Relaxed point defects in Ca2V2O7 (P-1)

Each is one defect in a periodic cell, named by the atoms that it adds and removes. Nearby atoms may have rearranged, and its site needn't be the most stable one. Unless it was free, the lattice is the bulk crystal's, which may come from another functional.

Ca in place of one O atom (Ca13O41V12, charge +4), loosely relaxed in r2SCAN:
66
Lattice="2.2141 -6.7658 6.3031 -2.6831 7.0051 6.2994 -7.5437 -6.8886 -0.0021" pbc="T T T"
O -0.938 -1.133 0.761
O -2.519 -3.398 0.858
Ca -4.914 -3.898 1.368
V -1.588 -2.294 1.78
V -4.811 -7.315 2.12
O -6.803 -2.963 2.321
O -6.408 -6.078 2.403
O -0.368 -3.232 2.469
O -2.756 -1.398 2.975
O -5.16 -0.023 3.18
O -2 -5.434 3.571
O -1.177 1.749 3.567
O -4.439 -3.925 3.798
O -5.19 -7.599 3.951
V -6.676 -6.683 4.024
O -0.301 -0.997 4.21
V -6.457 0.502 4.266
Ca -7.014 -3.58 4.483
V -3.011 -4.507 4.615
V -2.356 2.505 4.553
Ca -4.574 -1.874 4.703
Ca 0.316 -3.12 4.752
O -6.84 -0.976 4.976
Ca -3.367 -7.785 5.251
O -6.604 -5.609 5.312
O 0.082 -5.315 5.327
O -2.257 -3.083 5.29
O -5.728 1.518 5.329
Ca -9.308 -0.955 5.397
O -9.008 -3.228 5.506
Ca -1.987 -0.579 5.544
O -2.974 1.407 5.703
O -3.461 -5.483 5.932
O -5.785 -3.16 6.603
O -4.068 -1.067 6.748
O -5.259 -7.793 6.804
O 0.671 -3.193 7.1
O -2.318 -8.203 7.225
Ca -5.365 -5.482 7.259
O -8.264 -1.381 7.423
Ca 1.322 -5.464 7.467
O -1.285 -1.288 7.511
Ca -4.465 1.306 7.47
O -6.746 0.961 7.642
O -1.003 -5.76 7.727
Ca -1.719 -3.562 7.66
V -4.924 -2.191 7.741
Ca -8.623 -3.713 7.782
V -5.904 -8.888 7.916
O -7.566 -5.741 7.876
V -1.666 -7.155 8.322
O -3.884 -3.236 8.582
V -0.854 -0.114 8.626
O -2.475 0.871 8.663
O -5.948 -1.3 8.848
O -6.775 -8.019 9.181
O -5.588 -5.384 9.804
O -7.906 -3.631 10.046
O -1.373 -3.5 9.965
O -1.308 -0.303 10.401
V -2.922 0.565 10.434
V -6.621 -4.319 10.884
O -3.852 -0.745 10.928
Ca -3.304 -2.934 11.026
O -5.64 -3.117 11.598
O -7.139 -5.294 12.159

Ca in place of one O atom (Ca13O41V12, charge -2), loosely relaxed in r2SCAN:
66
Lattice="2.2141 -6.7658 6.3031 -2.6831 7.0051 6.2994 -7.5437 -6.8886 -0.0021" pbc="T T T"
O -0.777 -1.314 0.44
Ca -6.06 -4.419 1.019
V -1.276 -2.365 1.684
O -4.272 -5.431 1.892
O -6.809 -6.133 2.191
V -5.094 -7.018 2.306
Ca -3.983 -3.126 2.57
O -0.024 -3.109 2.557
O -6.592 -2.918 2.663
O -2.298 -1.531 2.767
O -1.914 -5.341 3.529
O -1.249 1.501 3.624
O -4.555 -0.966 3.91
V -6.845 -6.466 4.026
V -6.02 0.323 4.004
O -5.304 -7.525 4.094
O -7.137 -0.853 4.627
O -0.311 -0.832 4.676
V -2.116 2.419 4.751
O -1.169 -7.686 4.861
V -2.655 -4.583 4.915
Ca 0.522 -2.899 4.898
O -6.361 -5.159 5.026
Ca -6.281 -2.842 5.036
O -5.526 1.501 5.127
O 0.241 -5.253 5.21
Ca -9.282 -1.041 5.196
Ca -2.507 -0.933 5.194
Ca -3.429 -7.89 5.302
O -8.603 -3.294 5.519
O -1.812 -3.278 5.667
O -3.656 -5.581 5.836
O -2.774 1.345 5.899
O -4.352 -1.216 6.67
O -5.255 -7.989 6.89
Ca -5.52 -5.628 7.224
O -6.442 -10.377 7.251
O -5.996 -3.304 7.325
O -1.456 -1.312 7.333
O -4.991 3.443 7.258
O -2.429 -8.283 7.411
Ca 0.971 -5.894 7.364
Ca -4.757 1.097 7.371
O -8.148 -1.215 7.46
O -7.728 -5.76 7.83
Ca -8.307 -3.506 7.799
Ca -1.638 -3.493 8.039
V -4.962 -2.069 8.006
V -5.773 -9.021 8.125
O -1.087 -5.692 8.08
V -2.176 -6.963 8.499
O -3.686 -6.004 8.496
V -1.141 -0.115 8.461
O -2.744 0.693 8.554
O -3.698 -2.798 8.907
O -5.826 -0.886 8.909
O -6.969 -8.22 9.044
O -5.63 -5.319 9.703
O -7.814 -3.512 10.027
O -1.41 -0.335 10.236
O -1.168 -3.442 10.309
V -3.062 0.626 10.419
V -6.569 -4.408 10.751
Ca -3.238 -2.945 11.241
O -5.621 -3.247 11.665
O -7.248 -5.461 11.945

Ca in place of one O atom (Ca13O41V12, charge +3, atomic moments summing to 0.9 μB), loosely relaxed in r2SCAN:
66
Lattice="2.2141 -6.7658 6.3031 -2.6831 7.0051 6.2994 -7.5437 -6.8886 -0.0021" pbc="T T T"
O -0.957 -1.114 0.779
O -2.529 -3.401 0.869
Ca -4.91 -3.877 1.346
V -1.632 -2.267 1.802
V -4.818 -7.328 2.121
O -6.823 -3.001 2.322
O -6.422 -6.103 2.419
O -0.403 -3.195 2.504
O -2.756 -1.393 3.02
O -2.005 -5.456 3.575
O -1.147 1.743 3.609
O -4.424 -3.931 3.793
O -5.151 -7.582 3.96
V -6.642 -6.666 4.061
O -0.246 -0.987 4.311
V -6.447 0.487 4.309
Ca -7.005 -3.544 4.52
V -3.008 -4.517 4.622
Ca -4.577 -1.841 4.597
V -2.342 2.505 4.568
Ca 0.316 -3.132 4.75
O -6.843 -1.068 4.92
Ca -3.347 -7.795 5.286
O -6.522 -5.571 5.321
O 0.089 -5.329 5.32
O -2.224 -3.114 5.296
O -5.7 1.546 5.346
Ca -9.301 -0.946 5.397
O -9.009 -3.213 5.515
Ca -2.029 -0.601 5.495
O -2.927 1.428 5.756
O -3.459 -5.488 5.944
O -5.788 -3.19 6.623
O -4.09 -1.058 6.674
O -5.251 -7.795 6.811
O 0.67 -3.187 7.085
O -2.339 -8.26 7.247
Ca -5.338 -5.482 7.324
O -8.283 -1.403 7.44
Ca 1.324 -5.47 7.481
O -1.331 -1.285 7.49
Ca -4.498 1.306 7.453
O -6.782 0.957 7.631
Ca -1.709 -3.569 7.669
V -4.918 -2.177 7.7
O -7.582 -5.756 7.825
O -0.957 -5.701 7.764
Ca -8.698 -3.751 7.79
V -5.901 -8.897 7.912
V -1.687 -7.118 8.287
O -3.857 -3.188 8.559
V -0.863 -0.119 8.595
O -2.48 0.89 8.656
O -5.933 -1.283 8.814
O -6.801 -8.026 9.153
O -2.973 -6.73 9.456
O -5.596 -5.355 9.781
O -7.924 -3.656 10.022
O -1.358 -3.497 9.983
O -1.306 -0.306 10.378
V -2.922 0.558 10.426
V -6.624 -4.337 10.86
O -3.841 -0.756 10.93
Ca -3.315 -2.96 11.025
O -5.652 -3.12 11.575
O -7.136 -5.315 12.146

Ca in place of one O atom (Ca13O41V12, charge +1, atomic moments summing to 0.9 μB), loosely relaxed in r2SCAN:
66
Lattice="2.2141 -6.7658 6.3031 -2.6831 7.0051 6.2994 -7.5437 -6.8886 -0.0021" pbc="T T T"
O -0.857 -1.122 0.543
Ca -4.676 -3.238 1.631
V -1.51 -2.225 1.652
O -6.079 -6.427 2.378
O -0.259 -3.108 2.418
O -6.793 -3.051 2.492
V -5.326 -8.118 2.71
O -2.633 -1.468 2.713
O -1.952 -5.426 3.405
O -0.928 1.593 3.4
O -4.226 -3.727 3.815
O -4.644 -0.63 3.909
V -6.967 -6.471 4.133
V -6.088 0.556 4.105
O -5.714 -8.022 4.448
O -0.628 -0.784 4.487
V -2.014 2.351 4.511
V -2.917 -4.509 4.571
O -1.299 -7.657 4.727
Ca -6.314 -2.972 4.783
Ca 0.287 -2.916 4.778
O -7.166 -0.727 4.808
Ca -9.457 -1.24 5.124
O -6.372 -5.316 5.23
O 0.177 -5.34 5.225
Ca -2.716 -1.055 5.199
Ca -3.537 -7.828 5.305
O -8.62 -3.365 5.354
O -2.001 -3.317 5.427
O -2.977 -10.145 5.489
O -5.766 1.517 5.504
O -3.525 -5.55 5.748
O -2.553 1.288 5.74
Ca -7.384 0.384 6.737
O -4.555 -0.808 6.872
O -5.194 -7.827 7.046
O 0.792 -3.286 7.059
O -5.876 -3.225 7.126
O -5.142 3.586 7.076
O -2.42 -7.906 7.292
Ca -5.293 -5.504 7.324
O -1.552 -1.316 7.302
Ca -4.169 1.471 7.334
Ca 1.426 -5.568 7.356
O -8.281 -1.679 7.392
Ca -8.561 -3.987 7.662
O -7.486 -5.983 7.823
Ca -1.702 -3.636 7.813
V -5.875 -9.017 8.009
O -0.783 -5.747 7.975
V -5.055 -1.998 7.987
V -1.914 -6.875 8.51
V -0.982 -0.26 8.456
O -3.307 -5.716 8.642
O -2.382 0.98 8.628
O -3.718 -2.707 8.746
O -7.028 -8.259 9.094
O -6.143 -1.101 9.099
O -5.469 -5.089 9.801
O -7.803 -3.536 9.928
O -1.168 -3.617 10.145
O -1.562 -0.578 10.217
V -3.003 0.565 10.384
V -6.567 -4.302 10.849
Ca -3.251 -2.866 11.046
O -7.072 -5.51 12.001

Ca in place of one V atom (Ca13O42V11, charge -3), loosely relaxed in r2SCAN:
66
Lattice="2.2141 -6.7658 6.3031 -2.6831 7.0051 6.2994 -7.5437 -6.8886 -0.0021" pbc="T T T"
O -0.98 -1.201 0.52
Ca -4.815 -3.821 1.378
V -1.416 -2.348 1.719
V -5.06 -7.199 2.183
O -6.56 -6.157 2.303
O -0.025 -3.016 2.441
O -6.787 -2.956 2.45
O -2.271 -1.607 2.984
O -1.915 -5.308 3.459
O -0.922 1.644 3.581
O -4.263 -3.828 3.798
O -5.417 -7.41 3.974
V -6.949 -6.353 4.139
V -5.996 0.22 4.223
O -4.709 -0.943 4.279
V -2.952 -4.528 4.622
V -2.087 2.45 4.63
O -7.257 -0.814 4.746
Ca 0.197 -2.956 4.786
Ca -6.223 -2.882 4.763
O -0.328 -0.68 4.873
Ca -3.433 -8.014 5.211
O -6.349 -5.221 5.2
O -5.636 1.541 5.233
O 0.04 -5.304 5.265
Ca -9.413 -1.078 5.269
Ca -2.63 -1.026 5.251
O -2.084 -3.293 5.499
O -8.657 -3.366 5.57
O -2.767 1.286 5.658
O -3.507 -5.646 5.78
O -2.078 -8.667 6.824
O -5.206 -7.887 6.769
O -4.299 -1.105 6.991
O -5.939 -3.321 7.11
O 0.762 -3.223 7.061
O -4.958 3.362 7.24
Ca -4.477 1.187 7.315
Ca -5.349 -5.604 7.362
Ca 1.182 -5.579 7.406
O -8.218 -1.354 7.378
O -1.579 -1.279 7.374
O -7.67 -5.854 7.469
O -6.72 0.971 7.829
V -5.85 -8.947 7.914
Ca -8.255 -3.643 7.909
Ca -1.693 -3.548 7.971
V -5.019 -2.199 8.067
O -0.809 -5.412 8.155
Ca -1.849 -7.228 8.358
V -0.964 -0.101 8.374
O -2.475 1.013 8.537
O -6.939 -8.051 8.947
O -3.761 -6.134 8.865
O -3.811 -3.046 8.911
O -6.128 -1.34 9.084
O -6.124 -5.265 9.578
O -8.072 -3.501 10.237
O -1.345 -0.241 10.203
O -1.106 -3.295 10.31
V -2.943 0.642 10.307
O -3.905 -0.671 10.699
V -6.787 -4.459 10.881
Ca -3.354 -2.854 11.345
O -5.647 -3.37 11.56
O -7.284 -5.541 12.116

Ca in place of one V atom (Ca13O42V11, charge -2, atomic moments summing to 0.8 μB), loosely relaxed in r2SCAN:
66
Lattice="2.2141 -6.7658 6.3031 -2.6831 7.0051 6.2994 -7.5437 -6.8886 -0.0021" pbc="T T T"
O -0.82 -1.163 0.565
Ca -5.109 -4.121 1.436
V -1.352 -2.34 1.687
V -5.006 -7.205 2.179
O -6.456 -6.056 2.315
O -0.053 -3.199 2.407
O -6.934 -3.017 2.504
O -2.201 -1.559 2.927
O -1.97 -5.451 3.538
O -0.98 1.54 3.553
O -4.314 -3.904 3.739
O -5.43 -7.404 3.961
V -6.951 -6.352 4.141
O -4.632 -0.923 4.18
V -5.901 0.251 4.179
V -3.011 -4.563 4.616
V -2.022 2.444 4.644
Ca -6.211 -2.849 4.75
O -7.181 -0.75 4.708
Ca 0.212 -2.98 4.76
O -1.256 -7.682 4.874
O -0.303 -0.707 4.855
Ca -3.582 -7.99 5.167
O 0.185 -5.283 5.188
O -6.436 -5.224 5.241
Ca -9.329 -0.959 5.249
Ca -2.596 -0.984 5.238
O -5.512 1.547 5.211
O -2.118 -3.304 5.428
O -8.619 -3.276 5.499
O -3.588 -5.634 5.807
O -2.667 1.342 5.76
O -5.32 -7.871 6.814
O -4.346 -1.024 6.913
O -2.709 -8.792 7.093
O -5.92 -3.295 7.105
O 0.679 -3.217 7.076
O -5.062 3.538 7.154
O -1.557 -1.331 7.345
Ca -4.445 1.318 7.333
Ca -5.386 -5.611 7.397
Ca 1.255 -5.554 7.388
O -8.227 -1.333 7.387
O -7.735 -5.856 7.647
O -0.812 -5.513 7.812
Ca -1.702 -3.632 7.848
O -6.664 0.924 7.763
Ca -8.209 -3.61 7.888
V -5.95 -8.95 7.956
V -5.002 -2.125 8.009
Ca -1.801 -7.24 8.263
V -1.054 -0.18 8.436
O -2.607 0.795 8.633
O -3.661 -6.041 8.83
O -3.745 -2.913 8.839
O -7.001 -8.062 9.037
O -6.086 -1.286 9.083
O -6.027 -5.172 9.629
O -1.079 -3.486 10.187
O -7.932 -3.342 10.271
O -1.465 -0.45 10.274
V -3.001 0.535 10.442
V -6.651 -4.306 10.903
Ca -3.187 -2.925 11.142
O -5.455 -3.24 11.57
O -7.148 -5.362 12.171

V in place of one O atom (Ca12O41V13, charge +1), loosely relaxed in r2SCAN:
66
Lattice="2.2141 -6.7658 6.3031 -2.6831 7.0051 6.2994 -7.5437 -6.8886 -0.0021" pbc="T T T"
O -0.987 -1.209 0.682
O -2.482 -3.501 0.916
Ca -5.096 -4.11 1.313
V -1.609 -2.325 1.838
V -4.974 -7.248 2.139
O -6.417 -6.061 2.331
O -0.257 -3.076 2.574
O -6.694 -2.839 2.578
V -4.669 -1.618 2.936
O -2.743 -1.617 3.016
O -1.968 -5.373 3.54
O -0.974 1.569 3.527
O -4.323 -3.669 3.759
O -5.533 -7.639 3.907
V -6.972 -6.502 4.08
O -5.718 -1.084 4.409
V -3.024 -4.511 4.614
V -2.022 2.407 4.643
O -0.452 -0.825 4.663
Ca -6.396 -3.2 4.93
Ca 0.396 -2.974 4.858
O -1.345 -7.575 4.97
O -5.277 1.594 4.972
Ca -3.616 -8.051 5.193
O -6.474 -5.448 5.272
O 0.184 -5.278 5.256
Ca -9.464 -1.058 5.324
Ca -2.585 -0.999 5.375
O -2.105 -3.352 5.518
O -8.645 -3.276 5.509
O -3.615 -5.681 5.715
O -2.612 1.326 5.813
O -5.356 -7.921 6.867
O -4.374 -1.061 6.873
O -5.956 -3.356 7.245
Ca -5.51 -5.638 7.344
O 0.77 -3.32 7.261
O -8.197 -1.342 7.304
Ca -4.458 1.278 7.322
O -2.634 -8.427 7.361
Ca 1.265 -5.637 7.423
O -1.445 -1.345 7.407
O -6.692 0.93 7.688
V -2.325 -6.663 7.896
O -7.694 -5.829 7.943
O -0.877 -5.762 7.916
Ca -8.472 -3.661 7.875
Ca -1.744 -3.623 7.935
V -5.018 -2.11 8.036
V -5.897 -8.971 8.084
O -3.517 -5.413 8.41
V -1.076 -0.205 8.571
O -2.616 0.789 8.67
O -3.739 -2.744 8.942
O -6.083 -1.208 9.095
O -6.916 -8.095 9.201
O -5.551 -5.654 9.924
V -3.734 -6.17 10.128
O -7.797 -3.704 10.137
O -1.07 -3.499 10.205
O -1.568 -0.538 10.352
V -3.073 0.586 10.488
V -6.504 -4.515 10.898
Ca -3.105 -2.743 11.201
O -5.502 -3.315 11.611
O -7.112 -5.435 12.197

V in place of one O atom (Ca12O41V13, charge +3, atomic moments summing to 3.6 μB), loosely relaxed in r2SCAN:
66
Lattice="2.2141 -6.7658 6.3031 -2.6831 7.0051 6.2994 -7.5437 -6.8886 -0.0021" pbc="T T T"
O -0.921 -1.242 0.419
Ca -4.802 -3.608 1.596
V -1.501 -2.254 1.665
O -5.956 -6.058 2.327
V -5.039 -7.607 2.496
O -0.169 -2.938 2.468
O -6.832 -2.974 2.553
O -2.479 -1.326 2.773
O -1.951 -5.38 3.438
O -0.886 1.493 3.371
O -4.18 -3.649 3.838
O -4.671 -0.707 3.996
O -5.666 -7.847 4.117
V -6.984 -6.381 4.104
V -6.134 0.438 4.12
V -2.025 2.27 4.53
V -2.903 -4.469 4.612
O -1.287 -7.509 4.839
Ca -6.221 -2.948 4.826
Ca 0.406 -2.837 4.816
O -7.341 -0.85 4.763
O -0.437 -0.598 4.863
Ca -2.101 5.34 4.943
O -6.352 -5.329 5.2
O 0.284 -5.254 5.157
Ca -2.688 -1.121 5.179
Ca -3.5 -7.793 5.345
O -2.893 -10.084 5.421
O -1.915 -3.311 5.428
O -8.607 -3.549 5.466
O -2.791 1.212 5.594
O -3.549 -5.495 5.795
O -6.168 1.225 5.843
V -7.69 0.238 6.242
O -4.438 -1.097 6.786
O -5.253 -7.913 6.875
O 0.758 -3.341 7.125
O -5.985 -3.307 7.242
O -8.143 -1.314 7.204
O -5.128 3.504 7.173
Ca 1.285 -5.647 7.277
O -1.611 -1.291 7.29
O -2.403 -8.116 7.404
Ca -5.315 -5.588 7.391
Ca -4.353 1.267 7.369
O -7.559 -5.908 7.718
Ca -8.479 -3.837 7.807
Ca -1.677 -3.608 7.812
O -0.913 -5.789 7.945
V -5.897 -9.013 7.985
V -5.009 -2.113 8.001
V -1.042 -0.185 8.386
V -1.891 -7.029 8.557
O -2.431 1.053 8.583
O -3.358 -5.877 8.738
O -3.724 -2.839 8.831
O -7.026 -8.141 8.998
O -5.969 -1 9.067
O -5.485 -5.133 9.825
O -7.787 -3.579 10.07
O -1.645 -0.576 10.134
O -1.035 -3.468 10.202
V -3.014 0.661 10.366
V -6.492 -4.27 10.88
Ca -3.157 -2.612 11.133
O -6.966 -5.527 12.119

V in place of one O atom (Ca12O41V13, charge +5), loosely relaxed in r2SCAN:
66
Lattice="2.2141 -6.7658 6.3031 -2.6831 7.0051 6.2994 -7.5437 -6.8886 -0.0021" pbc="T T T"
O -0.803 -1.195 0.529
O -2.41 -3.4 0.906
O -4.131 -5.855 1.561
Ca -4.724 -3.557 1.657
V -1.449 -2.21 1.724
V -4.892 -7.337 2.178
V -3.97 -0.283 2.228
O -6.859 -3.089 2.529
O -0.179 -2.976 2.533
O -6.452 -6.955 2.815
O -2.458 -1.248 2.844
O -1.152 1.421 3.518
O -1.932 -5.357 3.559
O -4.229 -3.627 3.905
O -4.616 -0.621 4.036
V -6.025 0.402 3.998
V -7.355 -6.398 4.254
O -1.285 -7.659 4.685
V -2.961 -4.484 4.674
O -7.187 -0.77 4.697
V -2.191 2.33 4.684
Ca -6.305 -3.074 4.843
Ca 0.254 -3.085 4.886
Ca -9.561 -1.443 5.018
O -0.355 -0.835 5.072
O -6.384 -5.424 5.166
O 0.237 -5.377 5.304
O -2.887 -10.135 5.425
Ca -3.435 -7.821 5.372
Ca -2.744 -1.127 5.359
O -5.893 1.386 5.44
O -8.69 -3.512 5.545
O -2.014 -3.328 5.548
O -3.624 -5.568 5.788
O -2.869 1.245 5.762
V -7.397 0.386 6.215
O -5.264 -8.048 6.772
O -7.959 -1.241 7.017
O -4.694 -1.003 6.953
O -6.029 -3.379 7.234
O 0.674 -3.396 7.193
Ca -5.383 -5.691 7.337
Ca 1.268 -5.659 7.345
O -2.311 -8.095 7.377
O -1.711 -1.305 7.42
Ca -4.419 1.373 7.519
O -7.625 -5.927 7.655
O -0.948 -5.751 7.878
Ca -8.5 -3.86 7.897
Ca -1.746 -3.584 7.884
V -5.91 -9.074 7.963
V -5.153 -2.18 8.077
V -1.033 -0.189 8.442
O -3.385 -5.929 8.665
O -2.433 1.06 8.667
O -3.828 -2.877 8.832
O -6.965 -8.129 8.999
O -6.339 -1.31 9.264
O -5.554 -5.16 9.775
O -7.871 -3.648 10.227
O -1.519 -0.494 10.217
O -1.165 -3.459 10.271
V -2.987 0.598 10.409
V -6.486 -4.305 10.896
Ca -3.227 -2.79 11.164
O -6.744 -5.624 12.222

V in place of one O atom (Ca12O41V13, charge +7), loosely relaxed in r2SCAN:
66
Lattice="2.2141 -6.7658 6.3031 -2.6831 7.0051 6.2994 -7.5437 -6.8886 -0.0021" pbc="T T T"
O -0.845 -1.235 0.513
O -2.384 -3.46 0.951
O -4.296 -6.06 1.679
Ca -4.723 -3.617 1.681
V -1.459 -2.235 1.743
V -3.922 -0.368 2.151
V -4.893 -7.571 2.333
O -6.843 -3.077 2.467
O -0.176 -2.941 2.564
O -2.437 -1.168 2.862
O -6.327 -7.425 3.213
O -1.938 -5.227 3.545
O -1.164 1.367 3.493
O -4.194 -3.42 3.922
O -4.422 0.244 3.976
V -7.43 -6.476 4.302
O -1.384 -7.5 4.67
V -2.957 -4.369 4.683
V -2.162 2.354 4.682
Ca -6.342 -3.162 4.81
O -6.998 -0.779 4.755
Ca 0.343 -2.974 4.943
Ca -9.579 -1.394 5.007
O -6.468 -5.444 5.157
O -0.512 -0.777 5.231
O 0.291 -5.286 5.271
O -2.897 -10.113 5.407
Ca -2.856 -1.065 5.367
Ca -3.44 -7.764 5.503
O -8.641 -3.436 5.464
O -1.988 -3.252 5.561
O -6.095 1.432 5.606
O -3.669 -5.472 5.76
O -2.739 1.367 5.901
V -7.235 0.366 6.185
O -5.435 -8.17 6.603
O -4.828 -0.928 6.926
O -7.943 -1.246 7.119
Ca -5.467 -5.725 7.225
O -5.979 -3.402 7.218
O -2.038 -8.273 7.279
Ca 1.117 -5.685 7.336
O 0.614 -3.439 7.276
O -1.795 -1.217 7.437
Ca -4.38 1.358 7.557
O -1.192 -5.764 7.71
O -7.612 -5.922 7.761
Ca -8.618 -3.95 7.813
V -5.939 -9.091 7.946
Ca -1.679 -3.469 7.888
V -5.129 -2.193 8.04
O -3.767 -6.895 8.431
V -1.054 -0.192 8.497
O -2.419 1.115 8.705
O -3.77 -2.809 8.788
O -6.971 -8.126 9.014
O -6.3 -1.449 9.362
O -5.161 -5.067 9.651
V -3.9 -6.363 10.01
O -7.724 -3.765 10.163
O -1.633 -0.556 10.242
O -1.164 -3.457 10.3
V -3.016 0.701 10.408
V -6.312 -4.307 10.81
Ca -3.104 -2.502 11.201
O -6.576 -5.701 12.064

V in place of one O atom (Ca12O41V13, charge +2, atomic moments summing to 0.9 μB), loosely relaxed in r2SCAN:
66
Lattice="2.2141 -6.7658 6.3031 -2.6831 7.0051 6.2994 -7.5437 -6.8886 -0.0021" pbc="T T T"
O -1.004 -1.257 0.637
O -2.552 -3.505 1.008
Ca -5.204 -4.243 1.238
V -1.618 -2.322 1.847
V -5.01 -7.275 2.129
O -6.446 -6.081 2.322
O -0.273 -3.068 2.601
O -6.641 -2.844 2.569
V -4.641 -1.91 2.86
O -2.7 -1.546 3.008
O -1.014 1.53 3.523
O -1.995 -5.356 3.575
O -5.57 -7.629 3.904
O -4.314 -3.707 3.861
V -6.995 -6.472 4.107
O -5.524 -1.042 4.334
V -3.007 -4.528 4.696
O -0.448 -0.783 4.741
V -2.013 2.406 4.672
Ca 0.41 -2.936 4.876
O -1.382 -7.481 5.048
Ca -6.365 -3.122 5.006
O -5.329 1.697 5.045
Ca -3.684 -8.168 5.104
O 0.26 -5.258 5.186
O -6.459 -5.416 5.282
Ca -9.461 -1.054 5.293
Ca -2.636 -0.991 5.346
O -8.616 -3.268 5.497
O -2.095 -3.363 5.556
O -3.515 -5.783 5.858
O -2.613 1.344 5.851
O -5.357 -7.96 6.85
O -4.386 -1.081 6.89
O -2.563 -8.32 7.308
V -2.378 -6.519 7.326
O -5.93 -3.38 7.295
O 0.788 -3.352 7.29
O -8.222 -1.369 7.293
Ca -4.492 1.283 7.332
Ca -5.51 -5.666 7.413
Ca 1.267 -5.673 7.407
O -1.454 -1.325 7.384
O -0.947 -5.701 7.609
O -6.722 0.881 7.659
Ca -8.507 -3.673 7.883
O -7.702 -5.824 7.985
Ca -1.726 -3.549 8.021
V -5.876 -8.994 8.086
V -5.012 -2.114 8.071
O -3.426 -5.497 8.456
V -1.105 -0.203 8.564
O -2.646 0.782 8.67
O -3.735 -2.717 9.004
O -6.109 -1.197 9.091
O -6.912 -8.115 9.181
O -5.554 -5.661 9.939
O -7.76 -3.635 10.137
V -3.7 -6.116 10.2
O -1.072 -3.512 10.248
O -1.61 -0.587 10.335
V -3.064 0.592 10.487
V -6.496 -4.505 10.884
Ca -3.087 -2.665 11.285
O -5.478 -3.321 11.609
O -7.111 -5.398 12.209

V in place of one O atom (Ca12O41V13, charge +4, atomic moments summing to 0.9 μB), loosely relaxed in r2SCAN:
66
Lattice="2.2141 -6.7658 6.3031 -2.6831 7.0051 6.2994 -7.5437 -6.8886 -0.0021" pbc="T T T"
O -0.804 -1.197 0.523
O -2.413 -3.403 0.914
Ca -4.742 -3.566 1.644
O -4.169 -5.824 1.673
V -1.444 -2.207 1.724
V -4.901 -7.332 2.241
O -6.877 -3.105 2.519
O -0.17 -2.976 2.535
O -6.536 -6.947 2.786
O -2.438 -1.25 2.843
O -1.173 1.434 3.531
O -1.928 -5.359 3.58
O -4.224 -3.598 3.922
O -4.592 -0.579 3.995
V -6.058 0.41 3.969
V -7.375 -6.403 4.245
O -7.185 -0.789 4.576
O -1.269 -7.672 4.707
V -2.969 -4.482 4.681
V -2.206 2.342 4.696
Ca -6.325 -3.061 4.831
Ca 0.262 -3.098 4.882
Ca -9.513 -1.351 5.04
O -6.381 -5.427 5.141
O -0.364 -0.846 5.071
O 0.24 -5.384 5.315
Ca -2.761 -1.126 5.34
Ca -3.424 -7.853 5.377
O -5.858 1.387 5.426
O -2.889 -10.155 5.464
O -8.707 -3.478 5.536
O -2.017 -3.332 5.556
O -3.636 -5.579 5.781
O -2.864 1.253 5.783
V -7.27 0.308 6.248
O -5.272 -8.051 6.759
O -4.763 -0.981 6.928
O -7.938 -1.272 7.063
O -6.034 -3.391 7.229
O 0.667 -3.397 7.19
Ca -5.397 -5.693 7.332
Ca 1.347 -5.657 7.344
O -2.281 -8.11 7.368
O -1.731 -1.298 7.414
Ca -4.446 1.375 7.532
O -7.643 -5.904 7.657
O -0.903 -5.753 7.87
Ca -8.452 -3.792 7.903
Ca -1.734 -3.592 7.885
V -5.921 -9.073 7.956
V -5.182 -2.169 8.072
V -1.059 -0.171 8.432
V -1.76 -7.03 8.51
O -3.373 -5.944 8.611
O -2.461 1.048 8.67
O -3.828 -2.84 8.802
O -6.986 -8.132 8.976
O -6.316 -1.334 9.301
O -5.491 -5.125 9.767
O -1.507 -0.482 10.212
O -7.869 -3.698 10.26
O -1.198 -3.484 10.264
V -2.984 0.59 10.424
V -6.473 -4.357 10.933
Ca -3.263 -2.83 11.167
O -6.725 -5.633 12.208

V in place of one O atom (Ca12O41V13, charge +6, atomic moments summing to 0.9 μB), loosely relaxed in r2SCAN:
66
Lattice="2.2141 -6.7658 6.3031 -2.6831 7.0051 6.2994 -7.5437 -6.8886 -0.0021" pbc="T T T"
O -0.79 -1.209 0.529
O -2.419 -3.408 0.902
O -4.2 -5.928 1.55
Ca -4.738 -3.551 1.662
V -1.446 -2.227 1.716
V -4.839 -7.398 2.235
V -3.916 -0.299 2.224
O -6.861 -3.076 2.546
O -0.19 -3 2.525
O -2.439 -1.24 2.849
O -6.328 -7.124 2.993
O -1.958 -5.369 3.537
O -1.116 1.391 3.524
O -4.227 -3.601 3.899
V -5.994 0.429 3.936
O -4.621 -0.608 4.031
V -7.345 -6.421 4.31
O -1.332 -7.616 4.73
V -2.967 -4.478 4.665
O -7.215 -0.701 4.655
V -2.16 2.324 4.686
Ca -6.306 -3.075 4.848
Ca 0.263 -3.072 4.879
Ca -9.609 -1.469 4.99
O -0.371 -0.827 5.149
O -6.4 -5.412 5.205
O 0.269 -5.371 5.268
O -2.889 -10.113 5.414
Ca -3.461 -7.798 5.421
Ca -2.752 -1.144 5.362
O -5.922 1.389 5.419
O -8.675 -3.496 5.549
O -1.999 -3.337 5.531
O -3.646 -5.543 5.786
O -2.842 1.248 5.77
V -7.437 0.456 6.102
O -5.276 -8.024 6.81
O -7.923 -1.139 7.032
O -4.685 -1.005 6.962
O -6.034 -3.363 7.244
O 0.692 -3.402 7.181
Ca -5.397 -5.67 7.344
Ca 1.264 -5.656 7.318
O -2.305 -8.101 7.396
O -1.749 -1.32 7.419
Ca -4.407 1.368 7.509
O -7.627 -5.979 7.669
O -0.939 -5.765 7.836
Ca -8.554 -3.951 7.889
Ca -1.73 -3.596 7.868
V -5.918 -9.076 7.974
V -5.121 -2.195 8.078
V -1.056 -0.229 8.45
O -3.356 -5.882 8.643
O -2.429 1.058 8.673
O -3.802 -2.896 8.827
O -7.005 -8.164 9.012
O -6.297 -1.318 9.312
O -5.545 -5.13 9.768
O -7.863 -3.568 10.163
O -1.613 -0.584 10.207
O -1.14 -3.48 10.273
V -3.014 0.602 10.406
V -6.495 -4.24 10.846
Ca -3.186 -2.701 11.152
O -6.782 -5.578 12.173
